Relaxed structures from a DFT study of HCl adsorbed on Si-terminated MnP-type RhSi(011) (axes b < a < c)

They can include metastable forms and reference structures, such as a clean host or a free molecule. Learned potentials proposed many of the starting structures, and made any amorphous part.

A slab (ClHRh48Si48), relaxed in rev-vdW-DF2 with the first 48 atoms held:
98
Lattice="13.2151 0 0 -5.5688 11.9845 0 0 0 22.5" pbc="T T F"
Si 12.645 1.027 6
Si 5.431 1.414 6
Si 7.949 4.023 6
Si 0.735 4.41 6
Si 3.253 7.019 6
Si 9.255 7.406 6
Si -1.443 10.016 6
Si 4.559 10.403 6
Rh 10.353 0.718 6.726
Rh 1.421 2.201 6.726
Rh 5.657 3.714 6.726
Rh 9.94 5.197 6.726
Rh 0.961 6.71 6.726
Rh 5.244 8.194 6.726
Rh -3.735 9.707 6.726
Rh 0.548 11.19 6.726
Rh 3.475 0.243 6.992
Rh 7.711 1.756 6.992
Rh -1.221 3.239 6.992
Rh 3.015 4.752 6.992
Rh 7.298 6.235 6.992
Rh -1.681 7.748 6.992
Rh 2.602 9.231 6.992
Rh 6.838 10.744 6.992
Si 3.701 2.543 7.718
Si 9.702 2.93 7.718
Si -0.995 5.539 7.718
Si 5.006 5.926 7.718
Si 7.524 8.535 7.718
Si 0.31 8.922 7.718
Si 2.828 11.531 7.718
Si -4.386 11.918 7.718
Si 0.161 2.173 8.795
Si 6.162 2.559 8.795
Si 8.68 5.169 8.795
Si 1.466 5.556 8.795
Si 3.984 8.165 8.795
Si -3.23 8.552 8.795
Si -0.712 11.161 8.795
Si 5.289 11.548 8.795
Rh 6.848 0.35 9.521
Rh 11.084 1.863 9.521
Rh 2.152 3.346 9.521
Rh 6.388 4.859 9.521
Rh -2.544 6.343 9.521
Rh 1.692 7.856 9.521
Rh 5.975 9.339 9.521
Rh -3.004 10.852 9.521
Rh 4.222 1.396 9.732
Rh 8.441 2.919 9.729
Rh -0.474 4.392 9.733
Rh 3.746 5.916 9.731
Rh 8.046 7.388 9.731
Rh -0.95 8.911 9.731
Rh 3.351 10.384 9.731
Rh 7.567 11.905 9.728
Si 9.127 0.709 10.481
Si 1.925 1.084 10.491
Si 4.43 3.705 10.486
Si 10.447 4.083 10.479
Si -0.265 6.701 10.484
Si 5.754 7.077 10.485
Si 8.254 9.697 10.485
Si 1.057 10.072 10.484
Si 5.62 0.474 11.664
Si 11.718 0.803 11.66
Si 0.934 3.471 11.66
Si 7.02 3.802 11.663
Si 9.448 6.468 11.664
Si 2.324 6.797 11.665
Si 4.753 9.462 11.664
Si -2.374 9.794 11.663
Rh 3.321 0.179 12.27
Rh 7.719 1.589 12.261
Rh -1.365 3.167 12.276
Rh 3.026 4.587 12.27
Rh 7.149 6.171 12.267
Rh -1.671 7.582 12.267
Rh 2.451 9.167 12.265
Rh 6.849 10.579 12.265
Rh 0.729 1.181 12.518
Rh 5.028 2.652 12.507
Rh 9.248 4.172 12.504
Rh 0.33 5.645 12.504
Rh 4.55 7.172 12.507
Rh 8.849 8.643 12.507
Rh -0.148 10.166 12.506
Rh 4.152 11.638 12.502
Si 9.945 1.958 13.039
Si 2.731 2.357 13.049
Si 5.253 4.958 13.046
Si -1.973 5.351 13.042
Si 0.555 7.952 13.045
Si 6.546 8.348 13.047
Si 1.849 11.343 13.044
Si -4.139 10.948 13.051
H -0.59 2.657 14.461
Cl -0.118 2.3 15.661

A slab (ClHRh48Si48), relaxed in rev-vdW-DF2 with the first 48 atoms held:
98
Lattice="13.2151 0 0 -5.5688 11.9845 0 0 0 22.5" pbc="T T F"
Si 12.645 1.027 6
Si 5.431 1.414 6
Si 7.949 4.023 6
Si 0.735 4.41 6
Si 3.253 7.019 6
Si 9.255 7.406 6
Si -1.443 10.016 6
Si 4.559 10.403 6
Rh 10.353 0.718 6.726
Rh 1.421 2.201 6.726
Rh 5.657 3.714 6.726
Rh 9.94 5.197 6.726
Rh 0.961 6.71 6.726
Rh 5.244 8.194 6.726
Rh -3.735 9.707 6.726
Rh 0.548 11.19 6.726
Rh 3.475 0.243 6.992
Rh 7.711 1.756 6.992
Rh -1.221 3.239 6.992
Rh 3.015 4.752 6.992
Rh 7.298 6.235 6.992
Rh -1.681 7.748 6.992
Rh 2.602 9.231 6.992
Rh 6.838 10.744 6.992
Si 3.701 2.543 7.718
Si 9.702 2.93 7.718
Si -0.995 5.539 7.718
Si 5.006 5.926 7.718
Si 7.524 8.535 7.718
Si 0.31 8.922 7.718
Si 2.828 11.531 7.718
Si -4.386 11.918 7.718
Si 0.161 2.173 8.795
Si 6.162 2.559 8.795
Si 8.68 5.169 8.795
Si 1.466 5.556 8.795
Si 3.984 8.165 8.795
Si -3.23 8.552 8.795
Si -0.712 11.161 8.795
Si 5.289 11.548 8.795
Rh 6.848 0.35 9.521
Rh 11.084 1.863 9.521
Rh 2.152 3.346 9.521
Rh 6.388 4.859 9.521
Rh -2.544 6.343 9.521
Rh 1.692 7.856 9.521
Rh 5.975 9.339 9.521
Rh -3.004 10.852 9.521
Rh 4.223 1.396 9.732
Rh 8.441 2.92 9.731
Rh -0.473 4.391 9.729
Rh 3.745 5.916 9.731
Rh 8.044 7.385 9.728
Rh -0.95 8.911 9.733
Rh 3.349 10.383 9.731
Rh 7.57 11.907 9.732
Si 9.126 0.708 10.484
Si 1.929 1.084 10.485
Si 4.429 3.706 10.485
Si 10.448 4.082 10.481
Si -0.263 6.7 10.479
Si 5.752 7.078 10.485
Si 8.255 9.692 10.491
Si 1.056 10.074 10.484
Si 5.621 0.478 11.665
Si 11.713 0.802 11.664
Si 0.926 3.474 11.663
Si 7.014 3.803 11.664
Si 9.441 6.471 11.659
Si 2.321 6.8 11.664
Si 4.749 9.464 11.663
Si -2.379 9.8 11.66
Rh 3.321 0.183 12.271
Rh 7.717 1.591 12.265
Rh -1.376 3.175 12.261
Rh 3.021 4.589 12.267
Rh 7.144 6.175 12.265
Rh -1.685 7.587 12.276
Rh 2.448 9.169 12.267
Rh 6.845 10.577 12.27
Rh 0.722 1.183 12.507
Rh 5.022 2.654 12.507
Rh 9.241 4.175 12.502
Rh 0.323 5.651 12.504
Rh 4.546 7.173 12.507
Rh 8.847 8.649 12.52
Rh -0.152 10.168 12.504
Rh 4.149 11.64 12.506
Si 9.944 1.962 13.044
Si 2.719 2.359 13.046
Si 5.248 4.96 13.047
Si -1.979 5.349 13.038
Si 0.552 7.956 13.042
Si -4.147 10.961 13.049
Si 1.845 11.345 13.045
Si 6.54 8.35 13.05
H -2.516 8.034 14.461
Cl -3.063 8.286 15.657

A slab (ClHRh48Si48), relaxed in rev-vdW-DF2 with the first 48 atoms held:
98
Lattice="13.2151 0 0 -5.5688 11.9845 0 0 0 22.5" pbc="T T F"
Si 12.645 1.027 6
Si 5.431 1.414 6
Si 7.949 4.023 6
Si 0.735 4.41 6
Si 3.253 7.019 6
Si 9.255 7.406 6
Si -1.443 10.016 6
Si 4.559 10.403 6
Rh 10.353 0.718 6.726
Rh 1.421 2.201 6.726
Rh 5.657 3.714 6.726
Rh 9.94 5.197 6.726
Rh 0.961 6.71 6.726
Rh 5.244 8.194 6.726
Rh -3.735 9.707 6.726
Rh 0.548 11.19 6.726
Rh 3.475 0.243 6.992
Rh 7.711 1.756 6.992
Rh -1.221 3.239 6.992
Rh 3.015 4.752 6.992
Rh 7.298 6.235 6.992
Rh -1.681 7.748 6.992
Rh 2.602 9.231 6.992
Rh 6.838 10.744 6.992
Si 3.701 2.543 7.718
Si 9.702 2.93 7.718
Si -0.995 5.539 7.718
Si 5.006 5.926 7.718
Si 7.524 8.535 7.718
Si 0.31 8.922 7.718
Si 2.828 11.531 7.718
Si -4.386 11.918 7.718
Si 0.161 2.173 8.795
Si 6.162 2.559 8.795
Si 8.68 5.169 8.795
Si 1.466 5.556 8.795
Si 3.984 8.165 8.795
Si -3.23 8.552 8.795
Si -0.712 11.161 8.795
Si 5.289 11.548 8.795
Rh 6.848 0.35 9.521
Rh 11.084 1.863 9.521
Rh 2.152 3.346 9.521
Rh 6.388 4.859 9.521
Rh -2.544 6.343 9.521
Rh 1.692 7.856 9.521
Rh 5.975 9.339 9.521
Rh -3.004 10.852 9.521
Rh 4.223 1.395 9.731
Rh 8.441 2.919 9.731
Rh -0.473 4.392 9.731
Rh 3.744 5.913 9.728
Rh 8.045 7.388 9.732
Rh -0.951 8.911 9.729
Rh 3.349 10.384 9.733
Rh 7.569 11.908 9.732
Si 9.127 0.709 10.484
Si 1.93 1.084 10.485
Si 4.431 3.704 10.485
Si 10.448 4.08 10.484
Si -0.265 6.701 10.481
Si 5.748 7.076 10.491
Si 8.253 9.697 10.485
Si 1.055 10.075 10.479
Si 5.625 0.476 11.664
Si 11.716 0.805 11.665
Si 0.929 3.47 11.664
Si 7.018 3.801 11.663
Si 9.444 6.466 11.664
Si 2.326 6.795 11.66
Si 4.757 9.463 11.66
Si -2.372 9.794 11.663
Rh 3.325 0.179 12.267
Rh 7.721 1.589 12.267
Rh -1.373 3.175 12.265
Rh 3.026 4.586 12.265
Rh 7.144 6.171 12.27
Rh -1.673 7.581 12.261
Rh 2.458 9.159 12.276
Rh 6.85 10.579 12.271
Rh 0.727 1.179 12.507
Rh 5.026 2.651 12.507
Rh 9.244 4.174 12.506
Rh 0.329 5.645 12.502
Rh 4.552 7.174 12.519
Rh 8.851 8.644 12.507
Rh -0.144 10.164 12.504
Rh 4.153 11.637 12.504
Si 9.947 1.96 13.045
Si 2.723 2.355 13.047
Si -1.975 5.351 13.044
Si 0.552 7.95 13.039
Si 6.554 8.349 13.049
Si -4.139 10.95 13.046
Si 1.85 11.343 13.042
Si 5.253 4.955 13.051
H 3.22 8.62 14.459
Cl 3.681 8.25 15.66

A slab (ClHRh48Si48), relaxed in rev-vdW-DF2 with the first 48 atoms held:
98
Lattice="13.2151 0 0 -5.5688 11.9845 0 0 0 22.5" pbc="T T F"
Si 12.645 1.027 6
Si 5.431 1.414 6
Si 7.949 4.023 6
Si 0.735 4.41 6
Si 3.253 7.019 6
Si 9.255 7.406 6
Si -1.443 10.016 6
Si 4.559 10.403 6
Rh 10.353 0.718 6.726
Rh 1.421 2.201 6.726
Rh 5.657 3.714 6.726
Rh 9.94 5.197 6.726
Rh 0.961 6.71 6.726
Rh 5.244 8.194 6.726
Rh -3.735 9.707 6.726
Rh 0.548 11.19 6.726
Rh 3.475 0.243 6.992
Rh 7.711 1.756 6.992
Rh -1.221 3.239 6.992
Rh 3.015 4.752 6.992
Rh 7.298 6.235 6.992
Rh -1.681 7.748 6.992
Rh 2.602 9.231 6.992
Rh 6.838 10.744 6.992
Si 3.701 2.543 7.718
Si 9.702 2.93 7.718
Si -0.995 5.539 7.718
Si 5.006 5.926 7.718
Si 7.524 8.535 7.718
Si 0.31 8.922 7.718
Si 2.828 11.531 7.718
Si -4.386 11.918 7.718
Si 0.161 2.173 8.795
Si 6.162 2.559 8.795
Si 8.68 5.169 8.795
Si 1.466 5.556 8.795
Si 3.984 8.165 8.795
Si -3.23 8.552 8.795
Si -0.712 11.161 8.795
Si 5.289 11.548 8.795
Rh 6.848 0.35 9.521
Rh 11.084 1.863 9.521
Rh 2.152 3.346 9.521
Rh 6.388 4.859 9.521
Rh -2.544 6.343 9.521
Rh 1.692 7.856 9.521
Rh 5.975 9.339 9.521
Rh -3.004 10.852 9.521
Rh 4.221 1.396 9.732
Rh 8.441 2.919 9.729
Rh -0.474 4.392 9.733
Rh 3.746 5.916 9.732
Rh 8.046 7.388 9.731
Rh -0.95 8.911 9.731
Rh 3.351 10.384 9.731
Rh 7.567 11.905 9.728
Si 9.127 0.709 10.481
Si 1.924 1.084 10.491
Si 4.43 3.705 10.485
Si 10.447 4.082 10.479
Si -0.265 6.701 10.484
Si 5.754 7.076 10.485
Si 8.255 9.697 10.485
Si 1.057 10.072 10.484
Si 5.62 0.474 11.664
Si 11.718 0.803 11.659
Si 0.934 3.471 11.66
Si 7.02 3.802 11.663
Si 9.448 6.468 11.664
Si 2.324 6.797 11.665
Si 4.753 9.462 11.664
Si -2.374 9.793 11.663
Rh 3.321 0.179 12.27
Rh 7.719 1.588 12.261
Rh -1.365 3.167 12.276
Rh 3.026 4.587 12.271
Rh 7.149 6.171 12.267
Rh -1.671 7.582 12.267
Rh 2.451 9.167 12.265
Rh 6.849 10.579 12.265
Rh 0.729 1.182 12.521
Rh 5.028 2.651 12.507
Rh 9.248 4.172 12.504
Rh 0.33 5.645 12.504
Rh 4.55 7.171 12.507
Rh 8.849 8.643 12.507
Rh -0.148 10.166 12.506
Rh 4.152 11.637 12.502
Si 9.944 1.957 13.038
Si 2.732 2.357 13.049
Si 5.253 4.958 13.046
Si -1.973 5.351 13.042
Si 0.555 7.952 13.045
Si 6.546 8.348 13.047
Si 1.849 11.343 13.044
Si -4.139 10.947 13.05
H -0.606 2.598 14.459
Cl -0.146 2.203 15.652

A slab (ClHRh48Si48), relaxed in rev-vdW-DF2 with the first 48 atoms held:
98
Lattice="13.2151 0 0 -5.5688 11.9845 0 0 0 22.5" pbc="T T F"
Si 12.645 1.027 6
Si 5.431 1.414 6
Si 7.949 4.023 6
Si 0.735 4.41 6
Si 3.253 7.019 6
Si 9.255 7.406 6
Si -1.443 10.016 6
Si 4.559 10.403 6
Rh 10.353 0.718 6.726
Rh 1.421 2.201 6.726
Rh 5.657 3.714 6.726
Rh 9.94 5.197 6.726
Rh 0.961 6.71 6.726
Rh 5.244 8.194 6.726
Rh -3.735 9.707 6.726
Rh 0.548 11.19 6.726
Rh 3.475 0.243 6.992
Rh 7.711 1.756 6.992
Rh -1.221 3.239 6.992
Rh 3.015 4.752 6.992
Rh 7.298 6.235 6.992
Rh -1.681 7.748 6.992
Rh 2.602 9.231 6.992
Rh 6.838 10.744 6.992
Si 3.701 2.543 7.718
Si 9.702 2.93 7.718
Si -0.995 5.539 7.718
Si 5.006 5.926 7.718
Si 7.524 8.535 7.718
Si 0.31 8.922 7.718
Si 2.828 11.531 7.718
Si -4.386 11.918 7.718
Si 0.161 2.173 8.795
Si 6.162 2.559 8.795
Si 8.68 5.169 8.795
Si 1.466 5.556 8.795
Si 3.984 8.165 8.795
Si -3.23 8.552 8.795
Si -0.712 11.161 8.795
Si 5.289 11.548 8.795
Rh 6.848 0.35 9.521
Rh 11.084 1.863 9.521
Rh 2.152 3.346 9.521
Rh 6.388 4.859 9.521
Rh -2.544 6.343 9.521
Rh 1.692 7.856 9.521
Rh 5.975 9.339 9.521
Rh -3.004 10.852 9.521
Rh 4.223 1.395 9.729
Rh 8.441 2.92 9.731
Rh -0.475 4.389 9.728
Rh 3.746 5.915 9.733
Rh 8.045 7.387 9.731
Rh -0.949 8.911 9.732
Rh 3.35 10.384 9.731
Rh 7.569 11.909 9.731
Si 9.125 0.71 10.485
Si 1.929 1.085 10.481
Si 4.433 3.704 10.479
Si 10.448 4.082 10.485
Si -0.265 6.696 10.491
Si 5.752 7.078 10.484
Si 8.253 9.697 10.484
Si 1.057 10.073 10.486
Si 5.622 0.478 11.663
Si 11.71 0.807 11.664
Si 0.923 3.475 11.66
Si 7.017 3.803 11.664
Si 9.445 6.468 11.663
Si 2.317 6.804 11.66
Si 4.748 9.466 11.665
Si -2.375 9.791 11.664
Rh 3.32 0.179 12.261
Rh 7.717 1.593 12.267
Rh -1.375 3.179 12.265
Rh 3.011 4.591 12.276
Rh 7.144 6.173 12.267
Rh -1.673 7.581 12.27
Rh 2.448 9.172 12.271
Rh 6.844 10.58 12.265
Rh 0.722 1.179 12.502
Rh 5.019 2.655 12.504
Rh 9.242 4.177 12.507
Rh 0.328 5.653 12.519
Rh 4.544 7.172 12.504
Rh 8.845 8.644 12.506
Rh -0.15 10.171 12.507
Rh 4.15 11.643 12.507
Si 9.944 1.964 13.047
Si 2.717 2.353 13.039
Si 5.248 4.96 13.042
Si 0.55 7.964 13.049
Si 6.541 8.349 13.045
Si -4.144 10.951 13.044
Si 1.846 11.347 13.046
Si -1.979 5.354 13.05
H 2.198 5.066 14.461
Cl 1.668 5.338 15.659
